Relaxed structures from a DFT study of MeSH adsorbed on TiN(111), with a full layer of O in the places of the next N, and H on one O in three

They can include metastable forms and reference structures, such as a clean host or a free molecule. Learned potentials proposed many of the starting structures, and made any amorphous part.

A slab (CH8N36O24STi48), relaxed in r2SCAN+rVV10 with the first 48 atoms held:
118
Lattice="10.3475 0 0 -5.1737 8.9612 0 0 0 31" pbc="T T F"
O 1.725 0 5
O 6.898 0 5
O -0.862 1.494 5
O 4.311 1.494 5
O 1.725 2.987 5
O 6.898 2.987 5
O -0.862 4.481 5
O 4.311 4.481 5
O -3.449 5.974 5
O 1.725 5.974 5
O -0.862 7.468 5
O 4.311 7.468 5
Ti 3.449 0 5.95
Ti 8.623 0 5.95
Ti 0.862 1.494 5.95
Ti 6.036 1.494 5.95
Ti -1.725 2.987 5.95
Ti 3.449 2.987 5.95
Ti 0.862 4.481 5.95
Ti 6.036 4.481 5.95
Ti -1.725 5.974 5.95
Ti 3.449 5.974 5.95
Ti -4.311 7.468 5.95
Ti 0.862 7.468 5.95
N 0 0 7.17
N 5.174 0 7.17
N 2.587 1.494 7.17
N 7.761 1.494 7.17
N 0 2.987 7.17
N 5.174 2.987 7.17
N -2.587 4.481 7.17
N 2.587 4.481 7.17
N 0 5.974 7.17
N 5.174 5.974 7.17
N -2.587 7.468 7.17
N 2.587 7.468 7.17
Ti 1.725 0 8.389
Ti 6.898 0 8.389
Ti -0.862 1.494 8.389
Ti 4.311 1.494 8.389
Ti 1.725 2.987 8.389
Ti 6.898 2.987 8.389
Ti -0.862 4.481 8.389
Ti 4.311 4.481 8.389
Ti -3.449 5.974 8.389
Ti 1.725 5.974 8.389
Ti -0.862 7.468 8.389
Ti 4.311 7.468 8.389
N 0.861 1.497 9.615
N 6.034 1.498 9.616
N -1.721 2.988 9.615
N 3.453 2.988 9.616
N 0.86 4.478 9.613
N 6.033 4.477 9.614
N -1.726 5.978 9.616
N 3.447 5.978 9.616
N -4.307 7.468 9.615
N 0.867 7.468 9.616
N -1.726 8.957 9.614
N 3.447 8.958 9.613
Ti 5.174 0 10.84
Ti 2.586 1.491 10.838
Ti 7.759 1.492 10.837
Ti 2.586 4.479 10.839
Ti 7.759 4.478 10.838
Ti -0.001 5.974 10.838
Ti 5.173 5.974 10.84
Ti 5.175 8.958 10.836
Ti 0.002 2.99 10.857
Ti 5.174 2.989 10.857
Ti -2.586 7.47 10.857
Ti 2.589 7.471 10.857
N -0.86 1.501 12.063
N 4.317 1.502 12.07
N 1.713 2.99 12.068
N 6.886 2.987 12.071
N -0.854 4.471 12.069
N 4.319 4.469 12.07
N -3.445 5.983 12.069
N 1.728 5.98 12.07
N -0.876 7.469 12.069
N 4.299 7.467 12.069
N -3.443 8.95 12.07
N 1.73 8.95 12.069
Ti 8.663 0.069 13.249
Ti 0.897 1.435 13.241
Ti -1.684 5.904 13.248
Ti 3.49 5.904 13.249
Ti 0.781 7.468 13.249
Ti 3.491 0.072 13.257
Ti 6.081 1.425 13.252
Ti 3.368 2.987 13.251
Ti 8.551 2.991 13.252
Ti 0.899 4.546 13.272
Ti 6.078 4.553 13.258
Ti 5.953 7.473 13.252
O 10.343 0.003 14.28
O 2.583 1.489 14.275
O 7.767 1.489 14.28
O 2.587 4.479 14.273
O 7.758 4.478 14.27
O -0.002 5.974 14.271
O 5.173 5.972 14.273
O -0.001 8.959 14.273
O 0 2.986 14.364
O 5.173 2.985 14.384
O -2.589 7.464 14.386
O 2.584 7.464 14.384
H -0.07 2.885 15.346
H 5.173 2.984 15.347
H -2.577 7.433 15.348
H 2.566 7.439 15.346
H 9.258 1.064 16.292
H 1.582 0.989 16.358
S -0.514 1.872 17.202
C 1.071 0.994 17.318
H -4.26 8.942 17.683
H 1.669 1.543 18.044

A slab (CH8N36O24STi48), relaxed in r2SCAN+rVV10 with the first 48 atoms held:
118
Lattice="10.3475 0 0 -5.1737 8.9612 0 0 0 31" pbc="T T F"
O 1.725 0 5
O 6.898 0 5
O -0.862 1.494 5
O 4.311 1.494 5
O 1.725 2.987 5
O 6.898 2.987 5
O -0.862 4.481 5
O 4.311 4.481 5
O -3.449 5.974 5
O 1.725 5.974 5
O -0.862 7.468 5
O 4.311 7.468 5
Ti 3.449 0 5.95
Ti 8.623 0 5.95
Ti 0.862 1.494 5.95
Ti 6.036 1.494 5.95
Ti -1.725 2.987 5.95
Ti 3.449 2.987 5.95
Ti 0.862 4.481 5.95
Ti 6.036 4.481 5.95
Ti -1.725 5.974 5.95
Ti 3.449 5.974 5.95
Ti -4.311 7.468 5.95
Ti 0.862 7.468 5.95
N 0 0 7.17
N 5.174 0 7.17
N 2.587 1.494 7.17
N 7.761 1.494 7.17
N 0 2.987 7.17
N 5.174 2.987 7.17
N -2.587 4.481 7.17
N 2.587 4.481 7.17
N 0 5.974 7.17
N 5.174 5.974 7.17
N -2.587 7.468 7.17
N 2.587 7.468 7.17
Ti 1.725 0 8.389
Ti 6.898 0 8.389
Ti -0.862 1.494 8.389
Ti 4.311 1.494 8.389
Ti 1.725 2.987 8.389
Ti 6.898 2.987 8.389
Ti -0.862 4.481 8.389
Ti 4.311 4.481 8.389
Ti -3.449 5.974 8.389
Ti 1.725 5.974 8.389
Ti -0.862 7.468 8.389
Ti 4.311 7.468 8.389
N 0.861 1.497 9.615
N 6.034 1.498 9.616
N -1.721 2.988 9.616
N 3.453 2.988 9.616
N 0.86 4.477 9.613
N 6.034 4.477 9.614
N -1.726 5.978 9.616
N 3.448 5.979 9.616
N -4.307 7.468 9.616
N 0.867 7.469 9.616
N -1.727 8.957 9.614
N 3.447 8.958 9.614
Ti 5.173 0 10.839
Ti 2.587 1.493 10.838
Ti 7.759 1.493 10.838
Ti -2.586 4.48 10.84
Ti 2.588 4.482 10.837
Ti 0.001 5.974 10.838
Ti 5.173 5.973 10.839
Ti -5.172 8.96 10.838
Ti 0 2.989 10.857
Ti 5.173 2.989 10.856
Ti -2.586 7.469 10.857
Ti 2.588 7.47 10.857
N -0.859 1.503 12.068
N 4.317 1.501 12.068
N 1.714 2.986 12.064
N 6.889 2.987 12.072
N -0.859 4.469 12.068
N 4.319 4.471 12.069
N -3.445 5.983 12.069
N 1.73 5.983 12.069
N -0.876 7.469 12.071
N 4.298 7.467 12.07
N 1.731 8.949 12.069
N -3.443 8.951 12.071
Ti 6.077 1.424 13.249
Ti 3.371 2.987 13.242
Ti 0.895 4.54 13.247
Ti 3.487 0.075 13.259
Ti 8.664 0.071 13.256
Ti 0.896 1.431 13.253
Ti 8.55 2.988 13.266
Ti 6.077 4.552 13.257
Ti -1.684 5.904 13.251
Ti 3.487 5.902 13.251
Ti 0.781 7.469 13.25
Ti 5.954 7.469 13.251
O 2.583 1.498 14.278
O 7.756 1.488 14.271
O 2.582 4.473 14.282
O 7.757 4.48 14.273
O 0 5.97 14.274
O 5.171 5.971 14.273
O -0.003 8.959 14.272
O 5.172 8.958 14.27
O -0.004 2.984 14.365
O 5.173 2.984 14.385
O -2.59 7.466 14.384
O 2.585 7.465 14.386
H 0.12 2.984 15.347
H 5.192 2.971 15.347
H -2.6 7.464 15.347
H 2.597 7.483 15.348
H 2.208 3.263 16.25
H 0.755 5.449 16.422
S 1.246 3.202 17.19
C 1.027 4.997 17.375
H 1.932 5.447 17.779
H 0.215 5.136 18.086

A slab (CH8N36O24STi48), relaxed in r2SCAN+rVV10 with the first 48 atoms held:
118
Lattice="10.3475 0 0 -5.1737 8.9612 0 0 0 31" pbc="T T F"
O 1.725 0 5
O 6.898 0 5
O -0.862 1.494 5
O 4.311 1.494 5
O 1.725 2.987 5
O 6.898 2.987 5
O -0.862 4.481 5
O 4.311 4.481 5
O -3.449 5.974 5
O 1.725 5.974 5
O -0.862 7.468 5
O 4.311 7.468 5
Ti 3.449 0 5.95
Ti 8.623 0 5.95
Ti 0.862 1.494 5.95
Ti 6.036 1.494 5.95
Ti -1.725 2.987 5.95
Ti 3.449 2.987 5.95
Ti 0.862 4.481 5.95
Ti 6.036 4.481 5.95
Ti -1.725 5.974 5.95
Ti 3.449 5.974 5.95
Ti -4.311 7.468 5.95
Ti 0.862 7.468 5.95
N 0 0 7.17
N 5.174 0 7.17
N 2.587 1.494 7.17
N 7.761 1.494 7.17
N 0 2.987 7.17
N 5.174 2.987 7.17
N -2.587 4.481 7.17
N 2.587 4.481 7.17
N 0 5.974 7.17
N 5.174 5.974 7.17
N -2.587 7.468 7.17
N 2.587 7.468 7.17
Ti 1.725 0 8.389
Ti 6.898 0 8.389
Ti -0.862 1.494 8.389
Ti 4.311 1.494 8.389
Ti 1.725 2.987 8.389
Ti 6.898 2.987 8.389
Ti -0.862 4.481 8.389
Ti 4.311 4.481 8.389
Ti -3.449 5.974 8.389
Ti 1.725 5.974 8.389
Ti -0.862 7.468 8.389
Ti 4.311 7.468 8.389
N 0.861 1.497 9.616
N 6.035 1.498 9.615
N -1.72 2.988 9.616
N 3.454 2.988 9.615
N 0.86 4.477 9.614
N 6.034 4.478 9.614
N -1.726 5.978 9.615
N 3.447 5.978 9.616
N -4.308 7.468 9.615
N 0.866 7.468 9.616
N -1.726 8.958 9.613
N 3.447 8.957 9.614
Ti -0.001 0 10.839
Ti 5.174 0.001 10.837
Ti 2.586 1.495 10.837
Ti 7.76 1.493 10.839
Ti -2.586 4.48 10.838
Ti 2.587 4.478 10.839
Ti 0 5.974 10.838
Ti 5.172 5.975 10.839
Ti 0.002 2.987 10.857
Ti 5.176 2.99 10.857
Ti -2.586 7.47 10.857
Ti 2.587 7.469 10.857
N -0.858 1.502 12.069
N 4.317 1.504 12.067
N 1.712 2.988 12.07
N 6.885 2.986 12.07
N -0.857 4.471 12.071
N 4.318 4.469 12.07
N -3.443 5.982 12.069
N 1.73 5.983 12.069
N -0.873 7.464 12.065
N 4.301 7.468 12.072
N -3.446 8.951 12.065
N 1.731 8.95 12.07
Ti 3.485 0.056 13.238
Ti 0.905 1.426 13.246
Ti 8.542 2.986 13.249
Ti 8.666 0.07 13.257
Ti 6.075 1.421 13.253
Ti 3.368 2.985 13.251
Ti 0.902 4.553 13.256
Ti 6.077 4.551 13.256
Ti -1.689 5.911 13.264
Ti 3.49 5.904 13.251
Ti 0.778 7.471 13.252
Ti 5.965 7.464 13.257
O 2.588 1.488 14.283
O 7.759 1.49 14.272
O 2.585 4.477 14.273
O 7.759 4.474 14.27
O 0 5.971 14.271
O 5.17 5.971 14.272
O -5.173 8.959 14.277
O -0.008 8.96 14.274
O -0.003 2.985 14.384
O 5.173 2.984 14.386
O -2.587 7.463 14.362
O 2.583 7.464 14.384
H -0.016 2.998 15.346
H 5.186 2.994 15.348
H 2.567 7.454 15.346
H -2.522 7.588 15.344
H 3.083 0.694 16.271
H 0.594 0.048 16.521
S -2.276 8.677 17.182
C 1.132 0.038 17.468
H 0.998 0.976 18.004
H -4.41 8.183 18.085

A slab (CH8N36O24STi48), relaxed in rev-vdW-DF2 with the first 48 atoms held:
118
Lattice="10.362 0 0 -5.181 8.9737 0 0 0 31.0434" pbc="T T F"
O 1.727 0 5.007
O 6.908 0 5.007
O -0.863 1.496 5.007
O 4.317 1.496 5.007
O 1.727 2.991 5.007
O 6.908 2.991 5.007
O -0.863 4.487 5.007
O 4.317 4.487 5.007
O -3.454 5.982 5.007
O 1.727 5.982 5.007
O -0.863 7.479 5.007
O 4.317 7.479 5.007
Ti 3.454 0 5.958
Ti 8.635 0 5.958
Ti 0.863 1.496 5.958
Ti 6.045 1.496 5.958
Ti -1.727 2.991 5.958
Ti 3.454 2.991 5.958
Ti 0.863 4.487 5.958
Ti 6.045 4.487 5.958
Ti -1.727 5.982 5.958
Ti 3.454 5.982 5.958
Ti -4.317 7.479 5.958
Ti 0.863 7.479 5.958
N 0 0 7.18
N 5.181 0 7.18
N 2.591 1.496 7.18
N 7.772 1.496 7.18
N 0 2.991 7.18
N 5.181 2.991 7.18
N -2.591 4.487 7.18
N 2.591 4.487 7.18
N 0 5.982 7.18
N 5.181 5.982 7.18
N -2.591 7.479 7.18
N 2.591 7.479 7.18
Ti 1.727 0 8.401
Ti 6.908 0 8.401
Ti -0.863 1.496 8.401
Ti 4.317 1.496 8.401
Ti 1.727 2.991 8.401
Ti 6.908 2.991 8.401
Ti -0.863 4.487 8.401
Ti 4.317 4.487 8.401
Ti -3.454 5.982 8.401
Ti 1.727 5.982 8.401
Ti -0.863 7.479 8.401
Ti 4.317 7.479 8.401
N 0.863 1.5 9.629
N 6.043 1.5 9.629
N -1.722 2.993 9.629
N 3.459 2.992 9.63
N 0.862 4.484 9.627
N 6.042 4.484 9.628
N -1.729 5.987 9.629
N 3.453 5.986 9.629
N -4.314 7.479 9.629
N 0.868 7.479 9.628
N -1.729 8.97 9.627
N 3.452 8.971 9.626
Ti 0 0.002 10.852
Ti 5.181 0.001 10.852
Ti 2.59 1.495 10.854
Ti 7.772 1.498 10.851
Ti 0.002 2.994 10.872
Ti 5.183 2.992 10.872
Ti -2.591 4.486 10.854
Ti 2.592 4.486 10.853
Ti -0.002 5.983 10.852
Ti 5.18 5.983 10.855
Ti -2.591 7.48 10.871
Ti 2.592 7.48 10.871
N -0.858 1.506 12.082
N 4.322 1.505 12.082
N 1.714 2.991 12.084
N 6.896 2.993 12.084
N -0.857 4.476 12.084
N 4.322 4.479 12.087
N -3.449 5.991 12.084
N 1.733 5.991 12.082
N -0.875 7.479 12.085
N 4.307 7.475 12.081
N -3.446 8.963 12.085
N 1.73 8.964 12.078
Ti 3.499 0.07 13.275
Ti 8.67 0.056 13.258
Ti 0.904 1.426 13.267
Ti 6.083 1.427 13.263
Ti 3.374 2.992 13.267
Ti 8.555 2.989 13.267
Ti 0.904 4.558 13.272
Ti 6.085 4.558 13.274
Ti -1.686 5.912 13.267
Ti 3.489 5.921 13.284
Ti 0.793 7.477 13.271
Ti 5.964 7.479 13.267
O 2.589 1.492 14.298
O 7.769 1.49 14.31
O 2.588 4.481 14.297
O 7.77 4.484 14.299
O -0.002 5.979 14.295
O 5.181 5.982 14.301
O 0.005 8.972 14.302
O 5.177 8.972 14.3
O -0.001 2.99 14.41
O 5.178 2.989 14.409
O -2.59 7.475 14.409
O 2.587 7.475 14.387
H 0.01 3.009 15.382
H 5.163 2.991 15.382
H -2.579 7.463 15.382
H 2.546 7.601 15.382
H 7.522 0.726 16.317
H 4.773 8.842 16.575
S 2.43 8.687 17.224
C 4.227 8.837 17.527
H 9.624 0.768 18.107
H 4.517 7.957 18.113

A slab (CH8N36O24STi48), relaxed in vdW-DF2 with the first 48 atoms held:
118
Lattice="10.6041 0 0 -5.3021 9.1834 0 0 0 31.7688" pbc="T T F"
O 1.768 0 5.124
O 7.069 0 5.124
O -0.883 1.531 5.124
O 4.418 1.531 5.124
O 1.768 3.061 5.124
O 7.069 3.061 5.124
O -0.883 4.592 5.124
O 4.418 4.592 5.124
O -3.535 6.122 5.124
O 1.768 6.122 5.124
O -0.883 7.653 5.124
O 4.418 7.653 5.124
Ti 3.534 0 6.098
Ti 8.837 0 6.098
Ti 0.883 1.531 6.098
Ti 6.186 1.531 6.098
Ti -1.768 3.061 6.098
Ti 3.534 3.061 6.098
Ti 0.883 4.592 6.098
Ti 6.186 4.592 6.098
Ti -1.768 6.122 6.098
Ti 3.534 6.122 6.098
Ti -4.418 7.653 6.098
Ti 0.883 7.653 6.098
N 0 0 7.348
N 5.302 0 7.348
N 2.651 1.531 7.348
N 7.953 1.531 7.348
N 0 3.061 7.348
N 5.302 3.061 7.348
N -2.651 4.592 7.348
N 2.651 4.592 7.348
N 0 6.122 7.348
N 5.302 6.122 7.348
N -2.651 7.653 7.348
N 2.651 7.653 7.348
Ti 1.768 0 8.597
Ti 7.069 0 8.597
Ti -0.883 1.531 8.597
Ti 4.418 1.531 8.597
Ti 1.768 3.061 8.597
Ti 7.069 3.061 8.597
Ti -0.883 4.592 8.597
Ti 4.418 4.592 8.597
Ti -3.535 6.122 8.597
Ti 1.768 6.122 8.597
Ti -0.883 7.653 8.597
Ti 4.418 7.653 8.597
N 3.532 9.18 9.85
N 0.882 1.536 9.852
N 6.184 1.535 9.852
N -1.762 3.063 9.852
N 3.54 3.062 9.853
N 0.882 4.588 9.851
N 6.183 4.588 9.852
N -1.77 6.127 9.852
N 3.533 6.127 9.852
N -4.414 7.654 9.852
N 0.888 7.654 9.852
N -1.77 9.179 9.851
Ti 0 0.001 11.096
Ti 5.302 0 11.098
Ti 2.65 1.53 11.098
Ti 7.953 1.533 11.096
Ti 0.002 3.065 11.131
Ti 5.305 3.062 11.131
Ti -2.651 4.59 11.099
Ti 2.653 4.591 11.098
Ti -0.002 6.123 11.097
Ti 5.301 6.123 11.1
Ti -2.651 7.656 11.131
Ti 2.653 7.655 11.131
N -0.879 1.539 12.363
N 4.422 1.538 12.365
N 1.756 3.061 12.366
N 7.059 3.062 12.366
N -0.878 4.582 12.366
N 4.423 4.584 12.369
N -3.53 6.129 12.365
N 1.772 6.129 12.364
N -0.894 7.653 12.367
N 4.409 7.65 12.363
N -3.528 9.174 12.366
N 1.77 9.175 12.361
Ti 3.587 0.082 13.588
Ti 8.878 0.07 13.57
Ti 0.931 1.449 13.579
Ti 6.234 1.451 13.576
Ti 3.442 3.062 13.579
Ti 8.743 3.059 13.581
Ti 0.931 4.674 13.584
Ti 6.232 4.675 13.587
Ti -1.719 6.041 13.579
Ti 3.578 6.048 13.595
Ti 0.799 7.652 13.584
Ti 6.093 7.655 13.579
O 10.6 -0.001 14.609
O 2.65 1.527 14.608
O 7.952 1.526 14.616
O 2.648 4.587 14.607
O 7.952 4.589 14.608
O -0.002 6.119 14.605
O 5.302 6.122 14.611
O 0.004 9.182 14.61
O -0.001 3.059 14.724
O 5.3 3.059 14.723
O 2.649 7.648 14.702
O -2.651 7.65 14.723
H 0.007 3.072 15.694
H 5.287 3.061 15.693
H -2.643 7.64 15.693
H 2.623 7.733 15.687
H 7.642 0.714 16.827
H 4.86 9.134 16.952
S 2.533 8.871 17.688
C 4.357 9.13 17.916
H 9.84 0.874 18.455
H 4.709 8.292 18.515
